Relaxed structures: amorphous Al61Ta20La19 oxide

A learned potential made each cell by melting and quenching, and DFT then relaxed it at 0 K.

A cell of the glass, with its volume free (Al22La7O61Ta7), relaxed in r2SCAN+rVV10:
97
Lattice="10.7266 0 0 0 10.7266 0 0 0 10.7266" pbc="T T T"
O 0.795 0.952 0.115
O 8.482 7.511 0.245
O 3.284 0.154 0.382
La 8.204 3.825 0.504
Al 2.234 4.664 0.485
O 1.859 6.37 0.542
O 0.497 8.871 0.636
O 9.41 1.839 0.925
Al 1.614 10.248 0.891
O 1.128 3.458 1.058
Al 4.318 9.611 1.132
O 6.085 3.823 1.157
Al 5.222 2.305 1.267
O 5.729 6.884 1.274
Al 5.068 5.244 1.468
O 6.483 1.142 1.595
Al 7.38 7.458 1.616
O 2.775 8.86 1.551
O 3.442 4.465 1.717
Ta 0.265 2.157 1.967
O 7.99 5.881 2.214
O 7.43 9.089 2.215
Ta 1.674 7.405 2.267
O 1.086 0.344 2.408
O 0.019 6.391 2.473
O 9.662 3.641 2.605
O 4.093 2.105 2.716
O 4.883 10.023 2.732
Ta 6.957 10.724 3.058
Al 3.809 3.774 3.273
O 5.234 4.775 3.304
Ta 9.419 5.443 3.41
O 2.896 6.661 3.376
O 8.636 0.716 3.671
Al 4.237 0.608 3.752
O 0.897 2.512 3.808
O 1.067 8.559 3.773
Al 1.185 10.291 3.956
O 5.826 0.871 4.442
O 7.986 4.415 4.473
Al 6.428 5.164 4.455
O 6.307 6.918 4.512
O 8.938 6.952 4.598
O 2.814 10.706 4.603
O 0.121 4.885 4.827
O 7.436 9.494 4.767
O 3.15 3.9 4.882
Al 1.4 3.655 5.057
O 0.002 0.006 5.157
La 9.344 2.622 5.159
Al 8.951 10.399 5.283
La 3.764 8.017 5.491
Ta 7.424 7.84 5.728
O 5.818 4.689 6.081
La 0.043 7.107 6.054
O 8.356 0.971 6.342
Al 4.035 4.573 6.338
O 9.113 8.958 6.455
O 1.195 2.849 6.583
O 3.249 6.095 6.607
O 5.834 8.145 6.721
La 1.779 0.067 6.94
O 1.704 8.415 6.924
O 8.54 3.8 7.143
O 7.971 6.485 7.176
O 4.066 9.804 7.154
Al 7.124 4.88 7.392
O 3.769 3.499 7.681
O 0.339 5.506 7.732
La 6.742 1.667 7.789
O 10.359 0.184 8.115
O 7.23 9.912 8.147
Al 9.018 9.66 8.164
Al 1.848 3.112 8.255
Al 9.844 4.354 8.254
Ta 5.399 9.232 8.429
O 2.392 1.462 8.676
O 6.197 4.068 8.657
La 2.072 6.776 8.808
O 4.065 7.793 8.938
O 9.647 8.086 8.86
O 5.122 0.408 8.978
O 0.05 2.983 8.957
O 6.573 7.32 9.15
Al 8.279 6.911 9.173
Al 4.501 4.044 9.291
O 8.285 2.12 9.422
O 8.834 5.235 9.427
O 2.436 4.321 9.498
Al 3.714 1.114 9.72
Ta 9.961 1.244 9.726
O 9.067 10.255 10.08
Al 5.221 7.178 10.244
O 4.425 2.569 10.399
O 4.557 5.499 10.355
Al 9.687 8.709 10.607
O 5.309 9.021 10.574

A cell of the glass, with its volume free (Al23La7O65Ta8), relaxed in r2SCAN+rVV10:
103
Lattice="10.9552 0 0 0 10.9552 0 0 0 10.9552" pbc="T T T"
O 1.345 8.316 0.026
Al 9.101 9.814 0.221
O 1.24 1.393 0.35
Al 2.695 7.303 0.548
Al 2.98 1.042 0.587
La 5.74 8.562 0.559
O 7.253 6.644 0.707
O 8.772 1.82 0.913
O 2.271 5.617 0.871
O 7.605 9.999 1.202
O 10.503 10.251 1.226
Al 1.116 9.548 1.287
Al 5.283 3.277 1.39
O 2.666 10.447 1.373
O 3.719 2.307 1.519
O 7.014 3.943 1.508
O 0.388 3.497 1.628
O 3.71 7.892 1.839
Al 6.711 5.589 2.04
Al 7.768 2.486 2.224
O 4.899 5.029 2.255
O 5.143 10.079 2.297
O 6.093 1.829 2.381
Ta 1.325 4.807 2.397
La 10.614 1.457 2.516
O 10.935 6.29 2.493
O 1.572 8.756 2.81
Al 3.431 9.492 2.828
O 6.013 7.191 2.876
Ta 6.879 10.604 3.017
O 8.966 3.309 3.276
O 7.971 5.855 3.378
O 8.226 0.943 3.453
O 2.45 3.756 3.632
Ta 4.228 6.572 3.555
O 2.289 6.359 3.66
O 7.722 9.123 3.704
La 4.116 1.906 3.893
Ta 0.573 7.45 3.882
Al 7.379 7.466 3.953
O 10.381 8.93 4.098
O 3.241 10.753 4.118
O 0.196 4.507 4.224
Ta 9.241 4.773 4.422
O 4.109 8.403 4.387
O 0.75 1.858 4.696
O 5.831 10.815 4.825
O 4.724 5.68 5.037
O 9.904 6.562 5.168
O 5.769 2.767 5.442
Al 4.263 9.969 5.353
Ta 1.531 3.651 5.488
O 7.36 7.269 5.657
Al 10.846 9.192 5.742
O 1.148 7.825 5.784
O 8.593 4.2 6.026
O 0.934 10.485 6.022
O 3.142 2.821 6.137
La 7.419 1.282 6.226
Al 0.307 1.207 6.34
O 1.482 5.244 6.503
Al 8.9 7.313 6.456
Al 4.744 2.755 6.845
O 0.298 2.966 6.807
O 9.543 8.875 6.83
O 9.66 0.701 6.897
La 5.966 5.967 6.979
O 3.547 10.478 6.965
Al 1.818 6.884 7.246
O 5.353 8.201 7.409
Al 1.74 10.145 7.564
O 7.53 10.326 7.633
O 5.33 1.353 7.705
O 3.509 6.399 7.802
O 1.447 0.955 7.889
O 5.12 3.959 8.037
O 8.654 6.476 7.954
O 2.334 8.572 8.11
Al 9.347 10.307 8.053
La 10.34 4.647 8.215
Al 6.396 9.266 8.345
Al 4.242 0.279 8.486
Al 3.953 8.055 8.534
O 0.591 6.743 8.571
O 0.156 9.755 8.624
O 7.645 2.58 9.122
O 1.668 3.685 9.262
O 6.74 5.413 9.332
O 4.919 9.795 9.284
O 10.309 2.326 9.448
Al 6.356 3.681 9.365
Ta 1.166 1.934 9.495
Al 0.254 8.205 9.521
O 7.108 8.271 9.567
La 3.526 4.909 9.682
O 3.222 1.015 9.764
O 8.96 10.915 9.777
Ta 8.198 6.595 9.965
Al 8.777 1.713 10.122
O 9.505 5.344 10.249
O 3.907 7.329 10.208
O 9.581 8.219 10.361
O 5.149 3.499 10.608

A cell of the glass, with its volume free (Al22La7O61Ta7), relaxed in r2SCAN+rVV10:
97
Lattice="10.7174 0 0 0 10.7174 0 0 0 10.7174" pbc="T T T"
O 6.238 1.458 0.333
O 0.313 10.324 0.424
O 1.126 6.745 0.532
La 2.294 4.586 0.586
O 8.639 6.271 0.877
O 7.764 3.495 1.041
O 1.413 2.08 1.091
O 4.069 6.181 1.08
Al 10.118 7.155 1.112
La 5.744 9.94 1.468
Ta 6.042 2.666 1.803
O 4.49 3.753 1.765
O 9.535 8.813 1.765
O 3.392 10.358 1.788
Al 10.529 10.272 2.091
La 2.724 8.199 2.192
O 0.562 4.213 2.273
O 10.053 1.154 2.603
O 5.186 1.238 2.76
O 10.37 6.483 2.783
O 4.844 8.283 2.848
La 8.118 5.127 2.882
Ta 0.63 2.561 3.108
O 2.672 5.573 3.108
Al 3.568 0.614 3.233
O 7.384 7.48 3.174
Al 8.432 8.824 3.2
O 7.91 10.488 3.228
Al 4.235 4.764 3.262
O 0.941 9.7 3.263
O 6.949 3.098 3.371
O 2.282 1.783 3.728
O 5.685 5.597 3.682
Al 5.807 7.336 3.923
Ta 0.924 5.83 3.994
Al 8.793 1.083 4.188
O 9.726 2.833 4.245
O 1.458 7.557 4.484
O 4.093 3.596 4.558
O 9.367 8.366 4.587
O 3.777 10.365 4.634
O 1.229 3.792 4.7
Ta 0.276 9.209 5.066
O 10.024 0.15 5.172
Al 2.687 3.046 5.399
O 8.147 4.759 5.379
O 10.472 5.645 5.473
O 7.828 1.626 5.596
Al 9.749 4.009 5.631
O 5.908 7.785 5.607
La 6.19 3.373 5.664
Al 3.209 10.626 6.2
La 8.31 7.052 6.407
O 1.549 10.071 6.377
O 3.039 1.648 6.545
O 3.315 6.875 6.618
Al 4.641 7.941 6.808
O 10.539 8.297 6.807
O 2.725 4.01 7.005
O 10.15 3.366 7.208
O 5.93 4.883 7.235
O 3.966 9.576 7.407
O 7.849 9.144 7.518
La 8.777 1.166 7.563
Al 2.77 5.647 7.637
Al 0.796 9.362 7.783
Al 2.989 2.581 8.079
O 6.589 0.61 8.209
O 1.09 5.736 8.434
O 5.48 7.825 8.388
Al 0.216 4.154 8.566
Al 6.919 4.755 8.6
O 8.148 6.116 8.577
O 10.485 10.446 8.689
O 7.682 3.202 8.925
O 1.825 8.496 8.887
Ta 6.66 9.426 8.878
O 4.415 2.536 9.011
O 1.523 2.923 9.108
Al 3.383 9.6 9.214
O 2.363 0.4 9.268
O 3.537 5.701 9.252
Al 5.556 1.346 9.439
Al 0.872 7.147 9.521
O 4.989 10.358 9.751
O 9.8 1.801 10.009
O 10.013 7.881 9.99
O 10.128 4.38 10.076
O 6.285 5.479 10.133
Al 9.719 9.615 10.088
O 8.027 9.996 10.127
Ta 0.908 1.265 10.197
Al 7.715 6.635 10.211
Ta 4.773 6.792 10.209
Al 8.786 3.27 10.331
O 6.556 7.995 10.534
O 3.742 8.399 10.532

A cell of the glass, with its volume free (Al22La7O61Ta7), relaxed in r2SCAN+rVV10:
97
Lattice="10.7764 0 0 0 10.7764 0 0 0 10.7764" pbc="T T T"
O 10.247 1.911 0.176
O 0.383 8.667 0.152
O 7.299 6.123 0.476
O 4.966 9.431 0.545
Al 9.094 6.372 0.684
O 7.609 10.119 0.702
Ta 3.379 5.429 0.916
O 2.829 7.234 1.055
Al 0.702 1.115 1.275
La 8.351 1.349 1.49
O 2.447 1.077 1.642
O 1.923 4.509 1.603
O 9.019 7.837 1.698
O 9.774 5.165 1.769
Al 10.438 8.897 1.753
Al 6.679 5.255 1.903
O 10.411 10.634 1.902
O 4.865 5.226 2.05
O 4.765 1.846 2.104
O 7.019 3.569 2.103
Al 0.361 4.218 2.365
La 6.707 8.728 2.442
O 0.268 2.424 2.708
O 3.001 9.434 2.861
Ta 3.736 0.375 2.98
Al 5.933 2.634 3.132
O 7.106 6.423 3.12
O 0.442 8.04 3.059
Al 2.103 8.107 3.586
O 8.203 10.201 3.703
O 5.52 10.65 3.673
O 7.327 1.869 4.022
O 0.379 4.772 4.023
O 2.56 6.474 4.005
La 9.38 6.516 3.981
O 4.926 7.959 4.068
O 2.872 1.029 4.461
Al 0.403 2.116 4.488
O 5.148 3.219 4.551
La 4.708 5.571 4.598
Al 6.866 0.21 4.948
O 0.39 0.357 4.879
Al 9.546 10.368 4.866
Al 8.1 3.055 5.101
O 8.052 4.789 5.089
Al 1.604 5.435 5.096
O 1.821 8.862 5.277
O 9.724 2.627 5.359
O 9.805 8.772 5.561
Al 2.149 10.579 5.553
Ta 5.123 8.464 5.819
O 1.226 2.805 5.896
O 2.896 4.773 6.041
O 6.573 6.864 5.961
O 6.741 9.422 5.987
O 8.459 0.404 6.067
O 0.507 6.432 6.085
O 3.989 9.962 6.075
Al 0.538 8.161 6.194
O 5.775 1.07 6.279
Al 5.451 2.86 6.29
O 5.54 4.617 6.632
O 7.325 2.947 6.736
Ta 7.399 5.484 6.862
O 4.194 7.24 6.859
Al 10.511 2.991 7.038
O 2.373 0.547 7.157
Al 2.284 2.318 7.177
O 8.807 6.78 7.249
Al 4.314 0.515 7.257
Al 7.984 1.427 7.45
O 4.032 2.466 7.451
O 9.88 4.55 7.489
La 8.52 9.068 7.699
O 0.376 8.189 7.971
O 9.453 2.049 8.132
La 3.811 5.361 8.117
Ta 10.623 6.116 8.222
O 1.062 2.605 8.399
O 7.423 0.229 8.6
O 6.689 5.6 8.636
O 10.367 10.51 8.664
O 1.525 5.666 8.772
O 4.696 0.134 8.944
Al 10.728 1.439 9.279
O 6.809 8.457 9.376
O 2.824 8.837 9.42
Ta 1.063 9.491 9.472
O 9.724 6.419 9.845
Al 6.435 6.796 9.844
Ta 6.293 10.385 10.054
O 1.422 0.496 10.201
O 3.751 4.178 10.309
O 4.702 6.744 10.254
La 3.87 1.828 10.592
Al 3.802 8.23 10.725
O 6.212 1.373 10.758

A cell of the glass, with its volume free (Al23La7O65Ta8), relaxed in r2SCAN+rVV10:
103
Lattice="10.7406 0 0 0 10.7406 0 0 0 10.7406" pbc="T T T"
O 4.378 3.502 0.322
O 1.549 9.572 0.285
O 8.249 9.951 0.283
O 10.645 4.68 0.463
O 1.79 6.907 0.52
O 6.91 7.776 0.594
Al 0.154 6.433 0.91
O 4.153 8.253 0.926
Ta 1.05 3.275 0.968
O 7.716 5.28 1.052
O 2.798 1.823 1.446
O 2.329 4.48 1.612
La 9.711 0.309 1.682
Al 4.538 0.719 1.729
O 6.014 10.263 1.699
O 8.049 1.904 2.002
Ta 5.684 8.394 1.954
Ta 3.999 3.699 2.252
La 2.129 8.515 2.353
O 5.253 2.15 2.516
O 5.477 4.86 2.539
O 0.366 2.542 2.599
O 0.2 6.941 2.621
O 6.589 6.906 2.931
O 9.494 4.592 3.013
Ta 7.639 5.178 2.951
O 0.868 10.7 3.034
O 3.616 10.681 3.021
Al 2.237 1.156 3.298
Al 6.855 2.087 3.301
O 4.382 7.864 3.426
O 2.939 2.794 3.793
Al 4.923 6.169 3.773
O 3.487 5.204 3.876
O 7.22 3.663 3.961
O 9.219 10.492 4.036
Al 10.294 3.395 4.055
Al 10.388 6.082 4.084
O 8.617 6.492 4.134
O 6.687 8.972 4.272
O 0.787 4.646 4.489
O 6.61 0.928 4.587
Al 0.094 0.227 4.737
O 2.207 8.844 4.676
Al 2.437 4.209 4.818
Al 7.23 7.361 4.794
Al 7.678 10.332 4.777
O 1.872 0.769 5.085
O 10.353 1.989 5.148
O 5.997 6.11 5.149
La 4.386 9.864 5.148
O 0.059 7.002 5.658
O 9.336 4.146 5.757
Ta 1.393 8.239 6.214
O 10.71 9.844 6.191
O 5.925 3.114 6.538
O 2.844 3.863 6.531
O 7.888 7.351 6.502
O 4.034 1.161 6.626
O 2.749 6.978 6.557
O 7.449 10.032 6.554
Al 2.299 0.795 6.776
Al 4.272 2.875 6.889
Ta 10.073 2.958 7.004
La 7.021 4.991 7.003
O 5.222 8.276 7.018
O 2.483 9.802 7.182
O 9.245 1.151 7.417
O 1.124 1.928 7.581
La 6.879 1.35 7.675
Al 4.047 7.054 7.691
Al 9.856 10.247 7.699
Ta 6.962 8.586 7.758
O 0.448 4.398 7.885
O 5.016 5.639 7.924
La 9.95 6.549 8.125
O 8.674 3.493 8.192
O 0.839 8.105 8.228
Al 2.164 4.076 8.332
O 8.91 8.968 8.509
O 4.129 3.025 8.655
O 0.323 10.55 8.927
O 7.453 7.075 9.083
O 3.392 8.026 9.117
O 6.363 9.784 9.12
O 2.654 0.614 9.34
Al 1.002 1.414 9.342
O 2.923 5.37 9.256
Ta 1.994 9.44 9.261
Al 4.732 4.616 9.516
O 6.601 4.521 9.573
O 7.263 1.471 9.873
O 1.94 2.951 9.869
Al 3.656 2.021 10.177
Al 8.395 8.363 10.287
Al 3.31 6.775 10.445
Al 6.671 6.11 10.513
Al 6.596 0.029 10.644
La 8.34 3.262 10.643
O 4.912 6.066 10.641
O 9.753 7.249 10.556
O 4.865 0.806 10.739
O 10.622 1.877 10.692

A cell of the glass, with its volume free (Al22La7O61Ta7), relaxed in r2SCAN+rVV10:
97
Lattice="10.6937 0 0 0 10.6937 0 0 0 10.6937" pbc="T T T"
O 0.643 4.316 0.24
Al 4.121 5.203 0.198
O 6.549 1.945 0.353
Al 5.845 7.82 0.4
O 10.212 9.754 0.525
O 3.98 0.926 0.612
O 8.302 4.937 0.722
O 5.623 5.993 0.736
O 2.747 6.108 0.656
Al 8.399 9.706 0.742
O 7.581 8.14 0.863
Al 1.988 3.256 1.017
O 3.85 3.619 1.041
O 0.327 6.94 1.197
O 2.036 9.198 1.356
Ta 5.23 2.265 1.497
Al 2.783 0.098 1.65
Al 6.895 5.254 1.719
O 1.748 1.575 1.853
Ta 0.293 8.608 2.041
O 9.824 2.642 2.117
O 5.57 8.111 2.239
O 6.24 3.761 2.3
La 10.059 5.004 2.346
O 7.864 10.459 2.258
O 1.589 4.085 2.626
Al 7.298 8.021 2.75
O 9.2 8.36 2.751
Al 0.293 1.615 2.918
La 3.453 7.628 2.949
O 3.524 10.237 3.128
O 10.553 10.592 3.119
O 7.47 6.197 3.181
O 5.304 1.528 3.26
O 1.094 8.055 3.7
O 4.016 4.61 3.856
Ta 8.776 10.2 3.912
Al 4.223 0.578 4.305
Ta 2.434 3.767 4.286
O 7.306 8.815 4.443
O 0.894 2.201 4.533
O 9.956 6.26 4.52
La 5.93 3.482 4.714
O 8.443 1.052 4.8
Al 8.308 5.857 4.857
O 3.366 2.085 4.991
O 8.163 4.125 4.983
Al 0.116 7.678 5.153
O 3.514 7.656 5.206
O 9.768 9.15 5.414
O 1.783 4.926 5.497
O 2.483 10.18 5.609
O 4.918 10.606 5.781
Ta 1.853 1.127 6.15
Al 7.137 8.241 6.162
Al 3.929 9.08 6.161
O 7.748 6.609 6.307
La 9.394 2.64 6.379
O 0.126 0.591 6.489
O 4.903 4.666 6.602
O 0.81 7.425 6.743
O 5.926 2.269 6.76
O 5.509 8.233 6.775
Al 9.586 10.1 6.986
La 3.061 6.195 7.061
O 1.258 2.801 7.241
Al 4.961 0.906 7.328
O 8.05 9.146 7.402
O 8.564 0.875 7.581
O 3.142 0.975 7.662
O 3.504 8.813 7.954
Ta 5.411 3.682 8.159
Al 0.364 7.829 8.372
O 10.526 9.524 8.435
O 5.773 10.413 8.382
Al 5.257 8.679 8.519
Al 7.518 10.501 8.473
O 9.686 3.855 8.553
O 7.1 3.969 8.807
O 1.621 5.187 8.758
Ta 0.814 3.488 8.94
O 4.749 2.1 8.991
La 8.105 6.099 9.003
O 4.371 4.942 9.177
O 6.389 7.614 9.325
O 10.196 6.676 9.359
O 1.721 7.696 9.49
Al 3.254 1.277 9.564
O 10.623 1.623 9.663
Al 2.866 8.948 9.672
O 2.095 10.549 9.839
Al 0.266 10.611 9.797
O 2.267 2.646 10.007
O 8.071 10.685 10.077
O 4.46 8.712 10.329
Al 1.175 6.158 10.385
La 8.694 2.57 10.591
